Relaxed structures: P213 CoSi(100) on C2/c Bi2Se3O10(110)

7 cells of CoSi(100) on 2 of Bi2Se3O10(110), with [012] along [1-12]; the film is strained by +1.8% and −4.0% in the plane and +1.1% along its normal. The learned potential PET-MAD placed the film on the substrate, for up to three pairs of terminations. DFT then relaxed up to 6 Å on each side of the interface, with the rest of the substrate held and the rest of the film rigid, and the same atoms of each slab alone.

The interface (24 Bi, 84 Co, 120 O, 36 Se and 84 Si atoms), relaxed in r2SCAN+rVV10:
348
Lattice="4.9895 8.1587 0 -11.0677 8.1587 0 0 0 48" pbc="T T F"
O -1.883 3.969 7.344
O -4.922 12.128 7.344
Se -0.945 5.338 7.767
Se -3.984 13.496 7.767
O 0.618 4.829 7.963
O -2.421 12.988 7.963
O -4.752 4.721 8.623
O -7.791 12.88 8.623
Se -5.075 6.401 8.777
Se 2.954 6.401 8.777
O -9.153 8.04 9.117
O -1.125 8.04 9.117
O -6.527 8.93 9.116
O 1.502 8.93 9.116
Bi -3.015 3.434 9.221
O -3.564 6.995 9.209
Bi -6.054 11.593 9.221
O -6.603 15.153 9.209
O -1.405 5.194 9.504
O -4.445 13.353 9.504
Se -7.992 8.956 9.842
Se 0.036 8.956 9.842
O -8.399 10.561 9.849
O -0.371 10.561 9.849
O -0.912 2.332 9.901
O -3.951 10.491 9.901
O -5.968 6.279 10.263
O 2.061 6.279 10.263
Bi 1.12 4.25 10.418
Bi -1.919 12.408 10.418
Bi -2.169 6.79 10.933
Bi -5.208 14.948 10.933
O -3.29 4.762 11.222
O -6.329 12.921 11.222
O -8.043 8.4 11.403
O -0.014 8.4 11.403
Se -1.027 1.764 11.456
Se -4.066 9.923 11.456
O -3.909 8.288 11.582
O 4.119 8.288 11.582
O -2.549 2.007 12.039
O -0.056 5.457 12.005
O -5.588 10.165 12.039
O -3.095 13.616 12.005
O 0.163 2.527 12.279
O -5.617 4.169 12.326
O 2.411 4.169 12.326
O -2.877 10.686 12.279
Se -4.022 4.433 12.765
Bi -6.23 7.69 12.844
Bi 1.799 7.69 12.844
Se -7.061 12.592 12.765
O -4.122 6.107 13.283
O -7.161 14.266 13.283
Se -0.033 4.947 13.681
O -9.845 8.015 13.69
O -1.816 8.015 13.69
Se -3.072 13.106 13.681
O -1.692 5.171 13.997
O -7.426 9.191 14.005
O 0.603 9.191 14.005
O -4.731 13.33 13.997
O -7.301 6.347 14.312
O 0.728 6.347 14.312
Se -9.084 9.415 14.321
Se -1.056 9.415 14.321
O -4.996 8.256 14.719
O 3.033 8.256 14.719
Bi -2.931 6.66 15.137
Bi -5.97 14.819 15.137
Se -2.031 1.76 15.308
Se -5.07 9.919 15.308
O -3.677 4.234 15.649
O -6.716 12.392 15.649
O -0.372 1.884 15.674
O -3.411 10.043 15.674
O 1.613 3.772 15.885
O -1.426 11.931 15.885
O -9.01 8.916 16.013
O -0.981 8.916 16.013
Se -5.046 4.407 16.56
O -1.118 5.97 16.603
Se -8.085 12.566 16.56
O -4.157 14.129 16.603
O -5.132 6.05 16.759
O 2.897 6.05 16.759
O -5.831 9.608 16.812
O 2.198 9.608 16.812
Bi -6.946 7.642 17.06
Bi 1.083 7.642 17.06
Bi 0.867 1.933 17.549
Bi -2.172 10.092 17.549
O -3.287 8.125 17.797
O 4.742 8.125 17.797
O -0.946 3.525 17.85
O -3.985 11.684 17.85
Se -1.032 5.168 18.049
O -8 11.764 18.006
O 0.029 11.764 18.006
Se -4.071 13.326 18.049
O -8.136 8.818 18.596
O -0.108 8.818 18.596
O -7.691 5.803 18.724
O 0.337 5.803 18.724
O -5.706 7.691 18.935
O 2.323 7.691 18.935
O -2.401 5.341 18.959
O -5.44 13.5 18.959
Se -4.047 7.815 19.301
Se 3.981 7.815 19.301
Bi -3.147 2.915 19.472
Bi -6.186 11.073 19.472
O -1.083 1.319 19.89
O -4.122 9.478 19.89
O 1.223 3.228 20.296
Se -8.062 8.318 20.288
Se -0.033 8.318 20.288
O -1.816 11.387 20.296
O -4.387 4.404 20.612
O -9.72 8.542 20.603
O -1.692 8.542 20.603
O -7.426 12.563 20.612
Se -6.045 4.628 20.927
Se 1.983 4.628 20.927
O -7.301 9.718 20.919
O 0.728 9.718 20.919
O -1.956 3.468 21.326
O -4.996 11.627 21.326
Bi -2.907 10.005 21.734
Bi 0.137 1.874 21.783
Se -2.069 5.147 21.891
Se -5.059 13.278 21.961
O -0.429 5.401 22.299
O -3.629 7.605 22.374
O -3.449 13.292 22.485
O 1.998 4.048 22.578
O 1.949 6.907 22.607
O -6.33 7.138 22.612
O -1.001 12.302 22.594
O 4.618 7.617 22.707
O 2.832 9.415 22.94
O -1.122 9.243 23.242
Se -4.969 7.813 23.31
Se 3.105 7.832 23.32
O -9.038 9.255 23.286
O -5.092 9.464 23.321
O -2.797 4.823 23.381
O -5.932 12.964 23.379
Bi -6.946 10.965 23.524
Bi 1.117 11 23.559
Bi 0.786 5.231 24.141
O -0.108 3.18 24.245
Bi -7.005 5.451 24.204
O -8.809 6.975 24.809
O -4.941 7.103 24.785
Se -8.92 8.628 24.811
Se -1.07 8.686 24.8
O -0.84 7.038 24.856
O 2.99 7.56 24.948
O -5.152 4.048 24.965
O -8.273 12.064 25.024
O -2.521 2.677 25.286
O -7.548 9.305 25.404
O 0.256 9.434 25.423
O -5.609 11.087 25.44
O -3.065 11.752 25.541
O -2.474 8.872 25.62
O -10.261 8.914 25.733
Se -0.959 3.033 25.756
O -0.919 4.734 26.074
Bi -6.215 14.894 26.24
Bi -2.615 6.338 26.497
Se -4.368 11.368 26.513
Se -0.521 11.815 26.613
Se -7.783 11.921 26.665
O -6.174 5.159 26.992
O 3.057 5.453 27
O -4.879 13.091 27.031
O -3.837 3.98 27.207
O 1.782 3.099 27.294
Co -4.54 10.727 28.747
Co -7.182 14.314 28.724
Si -5.148 13.021 28.781
Si -3.946 3.68 28.908
Si -0.289 6.011 28.926
Co -2.21 7.199 28.854
Si 3.392 8.379 28.932
Si -2.681 9.415 28.888
Si -8.942 10.61 28.899
Co 0.21 3.841 29.031
Co -5.986 5.021 28.955
Si -6.509 7.212 29
Co -8.419 8.443 29.009
Co 1.486 9.606 28.995
Si -6.546 9.689 29.411
Si -1.668 2.695 29.51
Si -0.41 8.483 29.455
Si -5.335 15.495 29.466
Si -4.125 6.197 29.579
Si -2.848 12.033 29.567
Si 2.06 5.054 29.688
Co -6.979 11.879 29.728
Co 0.294 1.361 29.807
Co -2.159 4.881 29.822
Co 1.561 7.22 29.82
Co -4.605 8.376 29.77
Co -0.854 10.689 29.761
Co -3.381 14.208 29.816
Co 1.674 3.266 31.045
Co -4.538 4.46 31.037
Si 3.445 6.867 31.043
Co -3.238 10.278 30.994
Si -5.169 11.5 31.015
Co -5.722 13.798 31.001
Si -0.285 4.533 31.09
Si -6.48 5.703 31.093
Co -0.808 6.806 31.063
Co -6.971 7.97 31.088
Si -2.741 8.007 31.06
Co 2.927 9.127 31.067
Si -8.901 9.178 31.102
Si 0.975 10.346 31.084
Si -0.236 2.079 31.893
Si -2.693 5.572 31.899
Si -8.877 6.734 31.898
Si 1.023 7.906 31.905
Si -5.129 9.071 31.878
Si -1.419 11.399 31.872
Si -7.559 12.553 31.862
Co -2.239 3.37 31.962
Co 1.506 5.702 31.97
Co -4.666 6.868 31.966
Co -10.852 8.029 31.975
Co -0.973 9.202 31.967
Co -7.101 10.365 31.962
Co -3.415 12.681 31.95
Co -6 4.993 33.248
Co -2.272 7.33 33.249
Co -4.724 10.824 33.238
Co -7.171 14.311 33.233
Si -4.074 3.753 33.292
Co 0.175 3.83 33.254
Si -0.348 6.082 33.294
Si -6.516 7.249 33.295
Si 3.369 8.411 33.296
Co -8.446 8.491 33.267
Si -2.805 9.585 33.284
Co 1.445 9.66 33.257
Si -8.959 10.745 33.285
Si -5.252 13.074 33.275
Si -1.675 2.723 34.107
Si 2.045 5.054 34.107
Si -4.124 6.22 34.107
Si -0.405 8.551 34.107
Si -6.573 9.716 34.107
Si -2.854 12.047 34.107
Si -5.303 15.544 34.107
Co 0.306 1.415 34.165
Co -2.144 4.912 34.165
Co 1.576 7.243 34.165
Co -4.593 8.409 34.165
Co -0.874 10.74 34.165
Co -7.043 11.905 34.165
Co -3.323 14.236 34.165
Co 1.629 3.3 35.457
Co -4.54 4.465 35.457
Si -0.302 4.545 35.5
Si -6.471 5.71 35.5
Co -0.821 6.796 35.457
Si 3.417 6.876 35.5
Co -6.989 7.962 35.457
Si -2.752 8.041 35.5
Co 2.899 9.127 35.457
Si -8.921 9.207 35.5
Co -3.27 10.293 35.457
Si 0.968 10.372 35.5
Si -5.201 11.538 35.5
Co -5.719 13.79 35.457
Si -0.247 2.076 36.309
Si -2.697 5.573 36.309
Si -8.866 6.738 36.309
Si 1.023 7.904 36.309
Si -5.146 9.069 36.309
Si -1.427 11.401 36.309
Si -7.596 12.566 36.309
Co -2.223 3.382 36.358
Co 1.497 5.713 36.358
Co -4.672 6.879 36.358
Co -10.841 8.044 36.358
Co -0.953 9.21 36.358
Co -7.122 10.375 36.358
Co -3.402 12.706 36.358
Co 0.16 3.837 37.628
Co -6.009 5.002 37.628
Co -2.289 7.333 37.628
Co -8.458 8.499 37.628
Co 1.43 9.664 37.628
Co -4.739 10.83 37.628
Co -7.188 14.326 37.628
Si -4.071 3.754 37.698
Si -0.351 6.085 37.698
Si -6.52 7.25 37.698
Si 3.368 8.416 37.698
Si -2.801 9.582 37.698
Si -8.97 10.747 37.698
Si -5.25 13.078 37.698
Co 0.295 1.431 38.51
Si -1.677 2.73 38.515
Co -2.154 4.927 38.51
Si 2.042 5.061 38.515
Si -4.127 6.227 38.515
Co 1.565 7.258 38.51
Co -4.604 8.424 38.51
Si -0.407 8.558 38.515
Si -6.576 9.723 38.515
Co -0.884 10.755 38.51
Co -7.053 11.92 38.51
Si -2.856 12.054 38.515
Co -3.334 14.251 38.51
Si -5.306 15.551 38.515
Co 1.608 3.269 39.804
Co -4.561 4.434 39.804
Co -0.842 6.765 39.804
Co -7.011 7.931 39.804
Co 2.878 9.096 39.804
Co -3.291 10.262 39.804
Co -5.741 13.758 39.804
Si -0.308 4.534 40.025
Si -6.477 5.7 40.025
Si 3.411 6.865 40.025
Si -2.758 8.031 40.025
Si -8.926 9.196 40.025
Si 0.962 10.362 40.025
Si -5.207 11.527 40.025
Co -2.199 3.429 40.613
Co 1.52 5.761 40.613
Co -4.649 6.926 40.613
Co -10.817 8.092 40.613
Co -0.929 9.257 40.613
Co -7.098 10.423 40.613
Co -3.379 12.754 40.613
Si -0.317 2.127 40.694
Si -2.766 5.624 40.694
Si -8.935 6.79 40.694
Si 0.953 7.955 40.694
Si -5.216 9.121 40.694
Si -1.496 11.452 40.694
Si -7.665 12.617 40.694

The strained slab of P213 CoSi(100) alone (84 Co and 84 Si atoms), relaxed in r2SCAN+rVV10:
168
Lattice="4.9895 8.1587 0 -11.0677 8.1587 0 0 0 25.6" pbc="T T F"
Si -4.011 3.644 6.907
Si -0.292 5.975 6.907
Si -6.461 7.141 6.907
Si 3.428 8.306 6.907
Si -2.741 9.472 6.907
Si -8.91 10.637 6.907
Si -5.191 12.969 6.907
Co 0.235 3.772 6.953
Co -5.934 4.938 6.953
Co -2.214 7.269 6.953
Co -8.383 8.434 6.953
Co 1.505 9.6 6.953
Co -4.663 10.765 6.953
Co -7.113 14.262 6.953
Si -1.643 2.641 7.51
Si 2.076 4.972 7.51
Si -4.093 6.138 7.51
Si -0.373 8.469 7.51
Si -6.542 9.634 7.51
Si -2.823 11.965 7.51
Si -5.272 15.462 7.51
Co 0.322 1.336 7.778
Co -2.128 4.833 7.778
Co 1.592 7.164 7.778
Co -4.577 8.329 7.778
Co -0.858 10.661 7.778
Co -7.027 11.826 7.778
Co -3.307 14.157 7.778
Co 1.686 3.257 9.055
Co -4.483 4.422 9.055
Si -0.252 4.496 9.062
Si -6.421 5.662 9.062
Co -0.763 6.753 9.055
Si 3.467 6.827 9.062
Co -6.932 7.919 9.055
Si -2.702 7.993 9.062
Co 2.956 9.085 9.055
Si -8.871 9.158 9.062
Co -3.213 10.25 9.055
Si 1.018 10.324 9.062
Si -5.151 11.489 9.062
Co -5.662 13.747 9.055
Si -0.202 2.041 9.877
Si -2.651 5.538 9.877
Si -8.82 6.704 9.877
Si 1.068 7.869 9.877
Si -5.101 9.035 9.877
Si -1.381 11.366 9.877
Si -7.55 12.531 9.877
Co -2.185 3.336 9.956
Co 1.534 5.667 9.956
Co -4.635 6.832 9.956
Co -10.804 7.998 9.956
Co -0.915 9.164 9.956
Co -7.084 10.329 9.956
Co -3.365 12.66 9.955
Co 0.211 3.795 11.242
Co -5.958 4.96 11.242
Co -2.238 7.292 11.242
Co -8.407 8.457 11.242
Co 1.481 9.623 11.242
Co -4.688 10.788 11.242
Co -7.137 14.285 11.242
Si -4.031 3.717 11.282
Si -0.311 6.049 11.282
Si -6.48 7.214 11.282
Si 3.408 8.38 11.282
Si -2.76 9.545 11.282
Si -8.929 10.711 11.282
Si -5.21 13.042 11.282
Si -1.637 2.689 12.1
Si 2.082 5.02 12.1
Si -4.087 6.185 12.1
Si -0.367 8.516 12.1
Si -6.536 9.682 12.1
Si -2.817 12.013 12.1
Si -5.266 15.51 12.1
Co 0.343 1.381 12.158
Co -2.106 4.878 12.158
Co 1.613 7.209 12.158
Co -4.556 8.374 12.158
Co -0.836 10.705 12.158
Co -7.005 11.871 12.158
Co -3.286 14.202 12.158
Co 1.666 3.266 13.45
Co -4.503 4.431 13.45
Co -0.783 6.762 13.45
Co -6.952 7.928 13.45
Co 2.936 9.093 13.45
Co -3.233 10.259 13.45
Co -5.682 13.755 13.45
Si -0.265 4.51 13.493
Si -6.434 5.676 13.493
Si 3.455 6.841 13.493
Si -2.714 8.007 13.493
Si -8.883 9.172 13.493
Si 1.005 10.338 13.493
Si -5.164 11.504 13.493
Si -0.21 2.042 14.302
Si -2.659 5.539 14.302
Si -8.828 6.704 14.302
Si 1.06 7.87 14.302
Si -5.109 9.035 14.302
Si -1.389 11.366 14.302
Si -7.558 12.532 14.302
Co -2.186 3.348 14.351
Co 1.534 5.679 14.351
Co -4.635 6.844 14.351
Co -10.804 8.01 14.351
Co -0.916 9.175 14.351
Co -7.084 10.341 14.351
Co -3.365 12.672 14.351
Co 0.197 3.802 15.62
Co -5.971 4.968 15.62
Co -2.252 7.299 15.62
Co -8.421 8.464 15.62
Co 1.468 9.63 15.62
Co -4.701 10.795 15.62
Co -7.151 14.292 15.62
Si -4.033 3.72 15.691
Si -0.314 6.051 15.691
Si -6.483 7.216 15.691
Si 3.405 8.382 15.691
Si -2.763 9.547 15.691
Si -8.932 10.713 15.691
Si -5.213 13.044 15.691
Co 0.332 1.396 16.502
Si -1.64 2.696 16.508
Co -2.117 4.893 16.502
Si 2.08 5.027 16.508
Si -4.089 6.192 16.508
Co 1.603 7.224 16.502
Co -4.566 8.389 16.502
Si -0.37 8.524 16.508
Si -6.539 9.689 16.508
Co -0.847 10.721 16.502
Co -7.016 11.886 16.502
Si -2.819 12.02 16.508
Co -3.296 14.217 16.502
Si -5.269 15.517 16.508
Co 1.645 3.234 17.797
Co -4.524 4.4 17.797
Co -0.805 6.731 17.797
Co -6.973 7.896 17.797
Co 2.915 9.062 17.797
Co -3.254 10.227 17.797
Co -5.703 13.724 17.797
Si -0.271 4.5 18.018
Si -6.44 5.665 18.018
Si 3.449 6.831 18.018
Si -2.72 7.997 18.018
Si -8.889 9.162 18.018
Si 0.999 10.328 18.018
Si -5.17 11.493 18.018
Co -2.162 3.395 18.606
Co 1.558 5.726 18.606
Co -4.611 6.892 18.606
Co -10.78 8.057 18.606
Co -0.892 9.223 18.606
Co -7.061 10.388 18.606
Co -3.341 12.72 18.606
Si -0.279 2.093 18.687
Si -2.729 5.59 18.687
Si -8.898 6.755 18.687
Si 0.991 7.921 18.687
Si -5.178 9.086 18.687
Si -1.459 11.417 18.687
Si -7.628 12.583 18.687
